Relaxed structures from a DFT study of the reaction Zn* + ZrCl4(g) → [1 Zr in Zn's place, with 2 Cl adsorbed]* + ZnCl2(g) at a top Zn atom (originally bonded to 3 O) on bare wurtzite ZnO(10-10)

They can include metastable forms and reference structures, such as a clean host or a free molecule. Learned potentials proposed many of the starting structures, and made any amorphous part.

A slab (Cl2O64Zn63Zr), relaxed in r2SCAN+rVV10 with the first 64 atoms held:
130
Lattice="12.232 0 0 -5.4269 10.9622 0 0 0 30" pbc="T T F"
O 2.527 0.332 6
O 8.643 0.332 6
O 4.228 3.072 6
O 10.344 3.072 6
O -0.187 5.813 6
O 5.929 5.813 6
O 1.514 8.554 6
O 7.63 8.554 6
Zn 0.992 1.289 6.344
Zn 7.108 1.289 6.344
Zn 2.693 4.03 6.344
Zn 8.809 4.03 6.344
Zn -1.722 6.77 6.344
Zn 4.394 6.77 6.344
Zn -0.02 9.511 6.344
Zn 6.096 9.511 6.344
Zn 3.892 1.382 6.815
Zn 10.008 1.382 6.815
Zn -0.522 4.123 6.815
Zn 5.593 4.123 6.815
Zn 1.179 6.863 6.815
Zn 7.295 6.863 6.815
Zn -3.236 9.604 6.815
Zn 2.88 9.604 6.815
O 5.562 0.35 6.964
O 11.678 0.35 6.964
O 1.147 3.091 6.964
O 7.263 3.091 6.964
O 2.848 5.832 6.964
O 8.964 5.832 6.964
O -1.566 8.572 6.964
O 4.55 8.572 6.964
O 3.349 1.715 8.765
O 9.465 1.715 8.765
O -1.066 4.455 8.765
O 5.05 4.455 8.765
O 0.635 7.196 8.765
O 6.751 7.196 8.765
O -3.779 9.936 8.765
O 2.336 9.936 8.765
Zn 6.102 0.01 8.878
Zn 12.218 0.01 8.878
Zn 1.687 2.75 8.878
Zn 7.803 2.75 8.878
Zn 3.389 5.491 8.878
Zn 9.505 5.491 8.878
Zn -1.026 8.231 8.878
Zn 5.09 8.231 8.878
Zn 3.021 0.02 9.675
Zn 9.136 0.02 9.675
Zn 4.722 2.76 9.675
Zn 10.838 2.76 9.675
Zn 0.307 5.501 9.675
Zn 6.423 5.501 9.675
Zn 2.008 8.242 9.675
Zn 8.124 8.242 9.675
O 0.285 1.722 9.758
O 6.401 1.722 9.758
O 1.986 4.463 9.758
O 8.102 4.463 9.758
O -2.428 7.203 9.758
O 3.688 7.203 9.758
O -0.727 9.944 9.758
O 5.389 9.944 9.758
O 7.593 8.573 11.54
O 2.506 0.365 11.562
O 8.595 0.358 11.55
Zn 0.836 1.412 11.627
Zn 6.91 1.405 11.644
O 4.224 3.071 11.614
O 10.317 3.093 11.572
Zn 2.544 4.115 11.645
Zn 8.625 4.119 11.638
O -0.203 5.82 11.559
O 5.888 5.812 11.562
Zn 4.209 6.845 11.627
Zn -1.873 6.857 11.61
O 1.481 8.564 11.572
Zn -0.189 9.626 11.638
Zn 5.928 9.608 11.625
Zn 9.976 1.388 12.447
Zn 7.312 6.846 12.408
Zn -3.217 9.591 12.407
Zn 2.859 9.625 12.447
O 11.657 0.364 12.5
Zn 3.889 1.351 12.538
Zn -0.517 4.122 12.46
Zn 5.617 4.135 12.538
O 8.973 5.832 12.503
Zn 1.18 6.853 12.459
O -1.569 8.554 12.502
O 4.522 8.574 12.501
O 5.574 0.336 12.569
O 1.15 3.092 12.572
O 7.275 3.076 12.569
O 2.842 5.818 12.572
O 6.753 7.198 14.265
O -3.779 9.937 14.265
Zn 0.048 0.156 14.371
O 9.487 1.608 14.397
O -1.118 4.559 14.359
Zn 9.41 5.576 14.434
O 0.521 7.2 14.359
Zn 4.985 8.107 14.371
Zn -1.146 8.275 14.434
O 2.444 9.967 14.397
Zn 6.129 0.016 14.519
O 3.336 1.647 14.461
Zn 1.699 2.74 14.528
Zn 7.808 2.72 14.519
O 5.107 4.5 14.461
Zn 3.402 5.482 14.527
Zn 4.868 2.672 15.009
Zn -1.32 2.76 14.967
Zn 0.497 5.386 14.972
Zn 2.044 8.179 14.966
Zn 4.117 10.731 14.979
O -2.772 7.415 15.151
O 5.724 9.734 15.226
O 6.414 1.712 15.325
O 0.226 1.787 15.282
O 2.021 4.439 15.332
O 8.16 4.432 15.257
O 3.601 7.224 15.282
O -0.676 9.903 15.257
Zn 6.573 5.442 15.376
Zn -2.286 10.878 15.375
Zr 7.834 8.424 15.484
Cl 6.686 6.868 17.246
Cl -3.513 10.143 17.245
